Relaxed structures from a DFT study of Sb substituting for Si at the Σ5 (210)[001] symmetric tilt grain boundary in fluorite NiSi2

They can include metastable forms and reference structures, such as a clean host or a free molecule. Learned potentials proposed many of the starting structures, and made any amorphous part.

A periodic cell (Ni84SbSi167), relaxed in r2SCAN with the first 42 atoms held:
252
Lattice="10.7722 0 0 5.3861 12.0437 0 0 0 25.7388" pbc="T T T"
Si 12.147 4.046 0.102
Si 4.014 4.057 0.12
Ni 2.696 5.966 0.09
Si 9.455 10.068 0.102
Si 12.093 10.079 0.12
Ni 10.775 11.988 0.09
Si 9.263 4.115 0.163
Si 6.57 10.136 0.163
Si 6.797 3.93 0.279
Si 14.876 9.952 0.279
Ni 10.621 0.058 0.409
Ni 7.928 6.08 0.409
Si 1.195 1.73 1.262
Si 4.316 1.717 1.298
Si 9.155 1.817 1.287
Si 12.395 7.739 1.298
Si 6.462 7.84 1.287
Si 9.274 7.751 1.262
Ni 6.696 1.787 1.36
Ni 4.003 7.809 1.36
Ni 10.716 3.628 1.915
Ni 8.023 9.65 1.915
Ni 5.268 3.761 1.99
Ni 13.347 9.783 1.99
Si 3.988 5.501 23.761
Si 6.817 5.533 23.784
Si 9.336 5.643 23.813
Si 12.13 5.596 23.805
Si 12.068 11.523 23.761
Si 9.437 11.618 23.805
Si 14.896 11.555 23.784
Si 6.643 11.665 23.813
Ni 5.478 3.757 24.126
Ni 10.667 3.772 24.136
Ni 7.974 9.794 24.136
Ni 13.557 9.779 24.126
Si 9.615 1.795 24.716
Si 6.922 7.817 24.716
Si 6.573 1.77 24.83
Si 3.88 7.792 24.83
Si 2.765 2.062 25.245
Si 10.844 8.084 25.245
Si 12.139 5.441 2.297
Si 3.982 5.639 2.282
Si 9.447 11.462 2.303
Si 12.061 11.66 2.286
Si 6.72 5.47 2.419
Si 9.372 5.47 2.353
Si 6.678 11.491 2.354
Si 14.799 11.492 2.418
Ni 2.702 1.202 3.01
Ni 10.782 7.227 3.007
Ni 8.151 1.211 3.215
Ni 5.456 7.235 3.211
Si 1.34 2.998 3.637
Si 6.716 2.986 3.588
Si 9.423 9.028 3.633
Si 14.793 9.009 3.592
Si 4.012 3.018 3.686
Si 9.451 3.008 3.726
Si 6.755 9.034 3.723
Si 12.088 9.046 3.687
Ni 2.656 4.855 4.126
Ni 10.736 10.882 4.141
Ni 8.102 4.833 4.189
Ni 5.407 10.854 4.189
Si 1.385 0.572 4.827
Si 4.023 0.596 4.826
Si 9.465 6.6 4.822
Si 12.11 6.618 4.816
Si 6.732 0.568 4.868
Si 9.46 0.565 4.894
Si 4.026 6.593 4.854
Si 6.769 6.592 4.885
Ni 5.384 2.368 5.475
Ni 10.834 2.361 5.485
Ni 8.141 8.397 5.471
Ni 13.456 8.395 5.477
Si 4.025 4.2 5.962
Si 6.744 4.172 5.98
Si 9.456 4.18 5.986
Si 12.154 4.201 5.978
Si 6.758 10.21 5.995
Si 9.456 10.231 5.991
Si 12.107 10.227 5.981
Si 14.823 10.196 5.986
Ni 5.37 5.953 6.636
Ni 10.805 5.972 6.619
Ni 8.099 11.995 6.635
Ni 13.469 11.969 6.664
Si 9.451 1.712 7.238
Si 6.739 7.745 7.214
Si 9.474 7.772 7.216
Si 1.373 1.734 7.253
Si 4.07 1.739 7.272
Si 6.738 1.727 7.265
Si 4.046 7.767 7.264
Si 12.142 7.777 7.278
Ni 8.116 3.541 7.738
Ni 2.717 3.569 7.741
Ni 5.415 9.582 7.743
Ni 10.789 9.602 7.764
Si 6.715 5.281 8.396
Si 9.474 5.323 8.386
Si 12.159 5.358 8.402
Si 6.765 11.364 8.428
Si 9.432 11.375 8.431
Si 4.064 5.334 8.466
Si 12.168 11.342 8.492
Si 14.818 11.331 8.459
Ni 8.108 7.109 8.938
Ni 10.788 1.079 9.025
Ni 5.409 1.073 9.067
Ni 13.486 7.142 9.064
Si 1.365 2.928 9.539
Si 9.471 2.914 9.534
Si 6.773 8.945 9.521
Si 9.421 8.978 9.547
Si 4.014 2.9 9.603
Si 6.77 2.893 9.609
Si 4.103 8.946 9.641
Si 12.139 8.999 9.63
Ni 5.345 4.609 10.218
Ni 10.853 4.717 10.211
Ni 8.099 10.766 10.248
Ni 13.524 10.733 10.269
Si 9.571 6.536 10.661
Si 6.737 0.426 10.934
Si 9.519 0.39 10.946
Si 1.26 0.475 10.916
Si 4.109 0.496 10.898
Si 4.006 6.434 10.925
Si 12.215 6.539 10.903
Sb 6.996 6.174 11.167
Ni 2.61 2.233 11.263
Ni 8.193 2.27 11.266
Ni 5.512 8.279 11.287
Ni 10.714 8.304 11.261
Si 9.27 4.275 11.828
Si 6.573 10.236 11.86
Si 12.325 4.243 11.955
Si 9.582 10.255 11.978
Si 5.236 3.886 12.376
Si 13.401 9.975 12.377
Ni 5.398 0.041 12.967
Si 4.043 1.91 13.015
Si 9.592 1.932 13.036
Si 6.702 1.979 12.97
Ni 13.468 6.089 12.995
Si 4.031 8.003 12.984
Si 12.15 7.99 13.012
Si 6.912 8.056 13.146
Si 1.282 2.093 13.15
Si 9.404 8.096 13.178
Ni 5.541 11.989 13.26
Ni 8.19 6.025 13.599
Si 14.947 10.335 14.145
Si 9.663 4.235 14.172
Ni 12.143 4.235 14.222
Si 3.75 4.299 14.188
Si 6.826 4.286 14.167
Si 6.983 10.285 14.194
Si 11.855 10.329 14.178
Ni 9.463 10.253 14.25
Ni 8.131 2.404 14.783
Ni 5.41 8.456 14.837
Ni 2.796 2.257 14.874
Ni 10.916 8.302 14.892
Si 4.096 0.378 15.174
Si 6.709 0.587 15.176
Si 9.475 0.565 15.23
Si 12.175 6.402 15.172
Si 4.016 6.611 15.183
Si 1.348 0.56 15.311
Si 6.742 6.607 15.327
Si 9.478 6.606 15.401
Ni 5.347 4.817 15.911
Ni 13.453 10.859 15.898
Ni 10.719 4.798 16.11
Ni 8.007 10.838 16.114
Si 1.364 3.024 16.489
Si 6.733 3.025 16.517
Si 9.441 9.059 16.483
Si 14.798 9.059 16.549
Si 4.052 2.995 16.58
Si 9.398 3.012 16.606
Si 6.711 9.037 16.637
Si 12.163 9.034 16.587
Ni 5.42 1.168 17.015
Ni 13.501 7.18 17.027
Ni 10.742 1.183 17.077
Ni 8.058 7.223 17.135
Si 4.04 5.414 17.725
Si 6.694 5.44 17.717
Si 12.129 11.45 17.711
Si 14.772 11.463 17.719
Si 9.392 5.446 17.786
Si 12.132 5.442 17.764
Si 6.691 11.473 17.792
Si 9.434 11.474 17.761
Ni 2.697 3.634 18.378
Ni 8.015 3.645 18.371
Ni 5.321 9.67 18.392
Ni 10.783 9.669 18.367
Si 1.331 1.836 18.876
Si 4.054 1.807 18.866
Si 6.703 1.803 18.874
Si 9.394 1.825 18.883
Si 4.012 7.823 18.881
Si 12.13 7.831 18.867
Si 6.7 7.855 18.915
Si 9.423 7.871 18.902
Ni 8.055 0.034 19.518
Ni 5.364 6.052 19.518
Ni 2.694 0.063 19.552
Ni 10.775 6.082 19.55
Si 6.702 4.267 20.145
Si 9.409 4.29 20.123
Si 6.719 10.315 20.131
Si 4.02 4.253 20.171
Si 12.113 4.27 20.159
Si 9.422 10.296 20.157
Si 12.1 10.279 20.17
Si 14.775 10.294 20.152
Ni 5.373 2.421 20.648
Ni 10.739 2.453 20.632
Ni 13.449 8.443 20.649
Ni 8.053 8.484 20.652
Si 6.724 0.646 21.316
Si 1.345 0.705 21.341
Si 9.398 0.664 21.304
Si 4.029 6.666 21.316
Si 6.709 6.686 21.305
Si 9.425 6.726 21.341
Si 4.006 0.678 21.376
Si 12.087 6.697 21.376
Ni 8.072 4.928 21.904
Ni 5.377 10.952 21.907
Ni 2.676 4.902 21.955
Ni 10.756 10.927 21.954
Si 6.744 3.058 22.429
Si 9.392 3.099 22.415
Si 6.697 9.125 22.421
Si 14.823 9.081 22.43
Si 4.04 3.05 22.514
Si 12.077 3.086 22.511
Si 9.388 9.111 22.519
Si 12.118 9.074 22.515
Ni 2.653 1.311 23.139
Ni 8.069 1.27 23.114
Ni 5.375 7.291 23.112
Ni 10.733 7.332 23.138

A periodic cell (Ni84SbSi167), relaxed in r2SCAN with the first 42 atoms held:
252
Lattice="10.7722 0 0 5.3861 12.0437 0 0 0 25.7388" pbc="T T T"
Si 12.147 4.046 0.102
Si 4.014 4.057 0.12
Ni 2.696 5.966 0.09
Si 9.455 10.068 0.102
Si 12.093 10.079 0.12
Ni 10.775 11.988 0.09
Si 9.263 4.115 0.163
Si 6.57 10.136 0.163
Si 6.797 3.93 0.279
Si 14.876 9.952 0.279
Ni 10.621 0.058 0.409
Ni 7.928 6.08 0.409
Si 1.195 1.73 1.262
Si 4.316 1.717 1.298
Si 9.155 1.817 1.287
Si 12.395 7.739 1.298
Si 6.462 7.84 1.287
Si 9.274 7.751 1.262
Ni 6.696 1.787 1.36
Ni 4.003 7.809 1.36
Ni 10.716 3.628 1.915
Ni 8.023 9.65 1.915
Ni 5.268 3.761 1.99
Ni 13.347 9.783 1.99
Si 3.988 5.501 23.761
Si 6.817 5.533 23.784
Si 9.336 5.643 23.813
Si 12.13 5.596 23.805
Si 12.068 11.523 23.761
Si 9.437 11.618 23.805
Si 14.896 11.555 23.784
Si 6.643 11.665 23.813
Ni 5.478 3.757 24.126
Ni 10.667 3.772 24.136
Ni 7.974 9.794 24.136
Ni 13.557 9.779 24.126
Si 9.615 1.795 24.716
Si 6.922 7.817 24.716
Si 6.573 1.77 24.83
Si 3.88 7.792 24.83
Si 2.765 2.062 25.245
Si 10.844 8.084 25.245
Si 12.141 5.441 2.295
Si 3.981 5.638 2.278
Si 9.445 11.461 2.303
Si 12.063 11.663 2.284
Si 6.718 5.47 2.415
Si 9.371 5.47 2.35
Si 6.677 11.489 2.356
Si 14.796 11.495 2.417
Ni 2.699 1.202 3.009
Ni 10.784 7.226 2.999
Ni 8.149 1.215 3.217
Ni 5.452 7.233 3.211
Si 6.712 2.986 3.591
Si 12.111 2.999 3.64
Si 9.428 9.033 3.616
Si 14.792 9.01 3.591
Si 4.01 3.017 3.684
Si 9.453 3.008 3.728
Si 6.745 9.042 3.706
Si 12.088 9.044 3.685
Ni 2.657 4.855 4.124
Ni 10.74 10.884 4.136
Ni 8.1 4.833 4.187
Ni 5.4 10.857 4.19
Si 1.382 0.574 4.827
Si 4.02 0.594 4.824
Si 9.463 6.604 4.806
Si 12.112 6.621 4.805
Si 6.729 0.573 4.868
Si 9.459 0.571 4.896
Si 4.025 6.59 4.856
Si 6.766 6.589 4.879
Ni 8.139 8.412 5.431
Ni 5.373 2.365 5.476
Ni 10.835 2.363 5.493
Ni 13.455 8.396 5.476
Si 4.019 4.197 5.966
Si 6.74 4.167 5.978
Si 9.452 4.181 5.985
Si 12.155 4.203 5.978
Si 6.753 10.21 5.989
Si 9.457 10.233 5.98
Si 12.113 10.236 5.974
Si 14.811 10.205 5.984
Ni 5.369 5.943 6.645
Ni 10.808 5.977 6.598
Ni 8.096 11.99 6.63
Ni 13.466 11.985 6.665
Si 6.716 7.769 7.147
Si 9.454 1.715 7.248
Si 9.483 7.79 7.163
Si 1.373 1.73 7.263
Si 4.058 1.742 7.279
Si 6.725 1.732 7.269
Si 4.036 7.756 7.266
Si 12.144 7.772 7.278
Ni 8.107 3.547 7.744
Ni 5.397 9.579 7.737
Ni 2.707 3.57 7.753
Ni 10.799 9.609 7.751
Si 9.457 5.34 8.349
Si 6.727 5.299 8.412
Si 12.146 5.357 8.394
Si 6.76 11.355 8.42
Si 9.426 11.377 8.426
Si 4.064 5.321 8.477
Si 12.164 11.348 8.491
Si 14.808 11.325 8.456
Ni 8.08 7.155 8.84
Ni 10.797 1.052 9.034
Ni 5.391 1.07 9.074
Ni 13.481 7.125 9.075
Si 9.469 2.866 9.526
Si 6.758 8.93 9.497
Si 9.422 9.004 9.51
Si 1.337 2.937 9.553
Si 4.034 2.936 9.619
Si 6.761 2.879 9.609
Si 4.088 8.934 9.636
Si 12.129 8.987 9.63
Ni 5.419 4.67 10.232
Ni 10.807 4.745 10.173
Ni 8.085 10.743 10.238
Ni 13.515 10.72 10.271
Si 9.465 6.639 10.528
Si 6.848 6.42 10.706
Si 1.279 0.46 10.935
Si 4.079 0.491 10.9
Si 4.029 6.394 10.933
Si 12.182 6.528 10.894
Si 9.54 0.345 10.955
Si 6.695 0.382 10.95
Ni 5.523 8.195 11.246
Ni 8.161 2.17 11.274
Ni 2.612 2.254 11.261
Ni 10.678 8.293 11.253
Sb 8.812 4.533 11.84
Si 6.585 10.155 11.843
Si 12.328 4.261 11.938
Si 9.554 10.235 11.98
Si 5.281 3.957 12.386
Si 13.397 9.937 12.369
Ni 5.355 0.021 12.972
Si 9.622 1.824 13.038
Si 4.058 1.951 13.004
Si 6.659 1.954 12.987
Ni 13.489 6.08 12.999
Si 4.05 7.976 12.968
Si 12.129 7.959 12.996
Si 1.242 2.104 13.134
Si 6.85 7.877 13.08
Si 9.413 8.073 13.209
Ni 5.596 11.863 13.222
Ni 8.18 6.105 13.789
Si 14.948 10.294 14.14
Ni 12.112 4.239 14.207
Si 3.743 4.285 14.191
Si 6.815 4.31 14.222
Si 7.032 10.148 14.168
Ni 9.458 10.212 14.245
Si 11.863 10.322 14.171
Si 9.694 4.229 14.286
Ni 8.146 2.401 14.768
Ni 5.4 8.427 14.835
Ni 2.778 2.245 14.854
Ni 10.947 8.299 14.905
Si 4.082 0.363 15.162
Si 9.5 0.54 15.207
Si 6.707 0.584 15.174
Si 12.187 6.39 15.185
Si 4.008 6.593 15.194
Si 1.348 0.517 15.276
Si 6.694 6.606 15.409
Si 9.535 6.608 15.491
Ni 5.317 4.791 15.942
Ni 13.462 10.864 15.889
Ni 8.004 10.813 16.1
Ni 10.771 4.785 16.182
Si 1.381 2.994 16.504
Si 6.731 3.006 16.519
Si 9.449 9.048 16.491
Si 14.801 9.055 16.548
Si 4.031 2.97 16.581
Si 9.408 3 16.613
Si 6.709 9.02 16.636
Si 12.18 9.039 16.598
Ni 5.412 1.15 17.007
Ni 13.507 7.181 17.043
Ni 10.748 1.165 17.066
Ni 8.061 7.221 17.179
Si 6.691 5.428 17.735
Si 12.132 11.444 17.708
Si 14.776 11.454 17.719
Si 4.031 5.402 17.75
Si 9.396 5.438 17.815
Si 12.163 5.44 17.81
Si 6.697 11.458 17.779
Si 9.429 11.459 17.752
Ni 2.705 3.615 18.399
Ni 8.015 3.633 18.369
Ni 5.324 9.661 18.391
Ni 10.787 9.663 18.369
Si 1.33 1.822 18.877
Si 4.061 1.792 18.87
Si 6.699 1.792 18.87
Si 9.399 1.812 18.878
Si 4.019 7.819 18.892
Si 12.131 7.827 18.878
Si 6.698 7.854 18.938
Si 9.431 7.87 18.929
Ni 8.055 0.027 19.516
Ni 2.695 0.051 19.545
Ni 5.365 6.046 19.532
Ni 10.779 6.078 19.572
Si 6.705 4.258 20.149
Si 9.409 4.281 20.128
Si 6.72 10.309 20.131
Si 4.026 4.243 20.184
Si 12.114 4.259 20.17
Si 9.425 10.291 20.16
Si 12.102 10.275 20.173
Si 14.776 10.289 20.15
Ni 10.737 2.443 20.632
Ni 5.379 2.411 20.651
Ni 13.451 8.441 20.654
Ni 8.055 8.485 20.669
Si 6.729 0.64 21.318
Si 1.347 0.699 21.339
Si 9.395 0.659 21.304
Si 4.028 6.662 21.323
Si 6.712 6.684 21.313
Si 4.005 0.673 21.373
Si 9.424 6.724 21.353
Si 12.091 6.696 21.388
Ni 8.073 4.923 21.906
Ni 5.376 10.95 21.904
Ni 2.677 4.897 21.96
Ni 10.756 10.924 21.955
Si 6.745 3.054 22.432
Si 9.393 3.094 22.416
Si 6.696 9.126 22.427
Si 14.825 9.08 22.433
Si 4.044 3.045 22.516
Si 12.075 3.081 22.513
Si 9.39 9.112 22.526
Si 12.118 9.073 22.518
Ni 2.653 1.309 23.137
Ni 8.07 1.268 23.116
Ni 5.375 7.29 23.115
Ni 10.734 7.332 23.143

A periodic cell (Ni84SbSi167), relaxed in r2SCAN with the first 42 atoms held:
252
Lattice="10.7722 0 0 5.3861 12.0437 0 0 0 25.7388" pbc="T T T"
Si 12.147 4.046 0.102
Si 4.014 4.057 0.12
Ni 2.696 5.966 0.09
Si 9.455 10.068 0.102
Si 12.093 10.079 0.12
Ni 10.775 11.988 0.09
Si 9.263 4.115 0.163
Si 6.57 10.136 0.163
Si 6.797 3.93 0.279
Si 14.876 9.952 0.279
Ni 10.621 0.058 0.409
Ni 7.928 6.08 0.409
Si 1.195 1.73 1.262
Si 4.316 1.717 1.298
Si 9.155 1.817 1.287
Si 12.395 7.739 1.298
Si 6.462 7.84 1.287
Si 9.274 7.751 1.262
Ni 6.696 1.787 1.36
Ni 4.003 7.809 1.36
Ni 10.716 3.628 1.915
Ni 8.023 9.65 1.915
Ni 5.268 3.761 1.99
Ni 13.347 9.783 1.99
Si 3.988 5.501 23.761
Si 6.817 5.533 23.784
Si 9.336 5.643 23.813
Si 12.13 5.596 23.805
Si 12.068 11.523 23.761
Si 9.437 11.618 23.805
Si 14.896 11.555 23.784
Si 6.643 11.665 23.813
Ni 5.478 3.757 24.126
Ni 10.667 3.772 24.136
Ni 7.974 9.794 24.136
Ni 13.557 9.779 24.126
Si 9.615 1.795 24.716
Si 6.922 7.817 24.716
Si 6.573 1.77 24.83
Si 3.88 7.792 24.83
Si 2.765 2.062 25.245
Si 10.844 8.084 25.245
Si 12.137 5.444 2.301
Si 3.981 5.64 2.284
Si 9.443 11.466 2.299
Si 12.061 11.662 2.283
Si 6.717 5.473 2.42
Si 9.37 5.471 2.355
Si 6.678 11.494 2.352
Si 14.796 11.495 2.417
Ni 2.699 1.209 3.009
Ni 10.778 7.229 3.008
Ni 8.148 1.219 3.21
Ni 5.453 7.238 3.216
Si 6.714 2.993 3.59
Si 12.113 3.011 3.636
Si 9.419 9.029 3.637
Si 14.791 9.013 3.591
Si 4.003 3.031 3.683
Si 9.446 3.019 3.724
Si 6.753 9.037 3.725
Si 12.084 9.049 3.684
Ni 2.653 4.869 4.137
Ni 10.733 10.889 4.131
Ni 8.098 4.838 4.193
Ni 5.405 10.862 4.188
Si 1.378 0.587 4.823
Si 4.023 0.607 4.82
Si 9.459 6.606 4.825
Si 12.096 6.627 4.825
Si 6.719 0.584 4.853
Si 9.462 0.581 4.882
Si 4.03 6.602 4.867
Si 6.766 6.597 4.892
Ni 5.371 2.385 5.47
Ni 10.831 2.386 5.478
Ni 8.137 8.398 5.48
Ni 13.448 8.402 5.478
Si 4.024 4.22 5.974
Si 6.737 4.185 5.987
Si 9.445 4.198 6
Si 12.141 4.226 5.988
Si 6.76 10.22 5.989
Si 9.443 10.243 5.976
Si 12.096 10.238 5.97
Si 14.816 10.204 5.975
Ni 10.783 5.989 6.633
Ni 8.097 12.011 6.623
Ni 13.457 11.992 6.641
Ni 5.385 5.964 6.66
Si 9.435 1.743 7.213
Si 1.388 1.768 7.234
Si 6.751 7.752 7.229
Si 4.044 1.776 7.265
Si 6.724 1.755 7.256
Si 4.038 7.769 7.261
Si 9.441 7.771 7.252
Si 12.128 7.786 7.275
Ni 5.42 9.583 7.73
Ni 10.762 9.617 7.746
Ni 2.706 3.61 7.755
Ni 8.099 3.562 7.752
Si 9.445 5.356 8.422
Si 12.117 5.374 8.428
Si 6.757 11.378 8.409
Si 9.416 11.394 8.427
Si 12.111 11.382 8.433
Si 14.838 11.357 8.392
Si 4.072 5.346 8.484
Si 6.723 5.317 8.455
Ni 5.371 1.13 9.047
Ni 10.8 1.117 8.971
Ni 8.08 7.112 9.016
Ni 13.475 7.133 9.063
Si 9.456 2.923 9.53
Si 1.342 2.97 9.538
Si 6.751 8.936 9.531
Si 9.405 8.98 9.544
Si 6.756 2.938 9.625
Si 4.017 2.973 9.631
Si 4.081 8.956 9.588
Si 12.099 8.987 9.587
Ni 13.499 10.776 10.127
Ni 10.78 4.745 10.236
Ni 8.071 10.759 10.231
Ni 5.413 4.707 10.258
Si 9.494 0.455 10.798
Si 1.233 0.472 10.904
Si 4.067 0.512 10.87
Si 6.696 0.476 10.862
Si 4.014 6.436 10.922
Si 6.807 6.408 10.913
Si 9.329 6.498 10.904
Si 12.172 6.527 10.88
Ni 10.677 8.274 11.245
Ni 2.582 2.248 11.251
Ni 8.171 2.26 11.26
Ni 5.466 8.271 11.257
Si 9.229 4.225 11.847
Si 6.516 10.249 11.848
Si 12.259 4.229 11.962
Si 9.557 10.257 11.95
Si 5.309 3.948 12.37
Sb 13.358 10.067 12.434
Ni 5.359 0.042 12.893
Si 4.063 1.95 12.981
Si 9.59 1.868 13.026
Si 6.699 1.953 12.975
Ni 13.458 6.046 12.955
Si 4.094 7.875 13.018
Si 6.89 7.913 13.024
Si 12.054 7.852 13.027
Si 9.359 8.1 13.149
Si 1.293 2.068 13.162
Ni 8.241 5.954 13.306
Ni 5.6 11.982 13.409
Si 9.729 4.167 14.146
Si 6.884 4.272 14.127
Ni 12.16 4.21 14.235
Si 3.773 4.286 14.174
Si 7.043 10.195 14.157
Ni 9.435 10.249 14.229
Si 15.105 10.3 14.294
Si 11.696 10.368 14.364
Ni 8.145 2.384 14.788
Ni 5.485 8.37 14.822
Ni 2.836 2.251 14.869
Ni 10.857 8.257 14.895
Si 4.103 0.359 15.181
Si 6.744 0.592 15.229
Si 12.175 6.375 15.191
Si 6.819 6.535 15.247
Si 4.033 6.566 15.216
Si 1.398 0.545 15.348
Si 9.493 0.552 15.264
Si 9.427 6.536 15.317
Ni 5.393 4.792 15.893
Ni 13.471 10.819 15.931
Ni 10.705 4.78 16.099
Ni 8.021 10.798 16.12
Si 1.377 3.01 16.475
Si 6.75 3.002 16.527
Si 4.057 9.003 16.548
Si 9.435 9.019 16.514
Si 4.081 2.983 16.579
Si 9.406 2.988 16.616
Si 6.73 9.002 16.639
Si 12.155 8.985 16.589
Ni 5.43 1.144 17.033
Ni 13.506 7.152 17.029
Ni 10.76 1.174 17.098
Ni 8.064 7.17 17.107
Si 4.065 5.393 17.714
Si 6.7 5.412 17.724
Si 12.14 11.425 17.737
Si 14.788 11.449 17.74
Si 9.4 5.418 17.788
Si 12.126 5.42 17.76
Si 6.7 11.449 17.788
Si 9.446 11.447 17.764
Ni 2.708 3.624 18.366
Ni 8.024 3.62 18.382
Ni 5.33 9.645 18.389
Ni 10.792 9.641 18.376
Si 1.344 1.827 18.885
Si 4.059 1.792 18.868
Si 6.709 1.786 18.889
Si 9.408 1.81 18.898
Si 4.015 7.803 18.889
Si 6.711 7.823 18.899
Si 9.424 7.84 18.89
Si 12.14 7.807 18.875
Ni 2.7 0.045 19.55
Ni 8.065 0.021 19.534
Ni 5.366 6.034 19.522
Ni 10.78 6.063 19.554
Si 6.706 4.253 20.147
Si 9.415 4.276 20.127
Si 6.723 10.3 20.13
Si 4.02 4.241 20.173
Si 12.124 4.257 20.157
Si 9.428 10.28 20.158
Si 12.105 10.265 20.178
Si 14.786 10.277 20.153
Ni 10.751 2.446 20.642
Ni 8.056 8.465 20.64
Ni 5.372 2.412 20.653
Ni 13.455 8.432 20.655
Si 6.727 0.638 21.322
Si 1.352 0.694 21.341
Si 9.406 0.658 21.312
Si 4.035 6.655 21.319
Si 6.709 6.675 21.305
Si 9.43 6.713 21.342
Si 4.007 0.669 21.376
Si 12.088 6.689 21.378
Ni 8.074 4.919 21.905
Ni 5.383 10.944 21.909
Ni 2.678 4.897 21.957
Ni 10.756 10.92 21.956
Si 6.745 3.053 22.432
Si 9.397 3.094 22.417
Si 6.704 9.115 22.417
Si 14.826 9.075 22.433
Si 4.042 3.046 22.516
Si 12.08 3.083 22.516
Si 9.386 9.104 22.515
Si 12.121 9.068 22.517
Ni 2.655 1.308 23.139
Ni 8.07 1.268 23.117
Ni 5.378 7.288 23.114
Ni 10.733 7.33 23.139
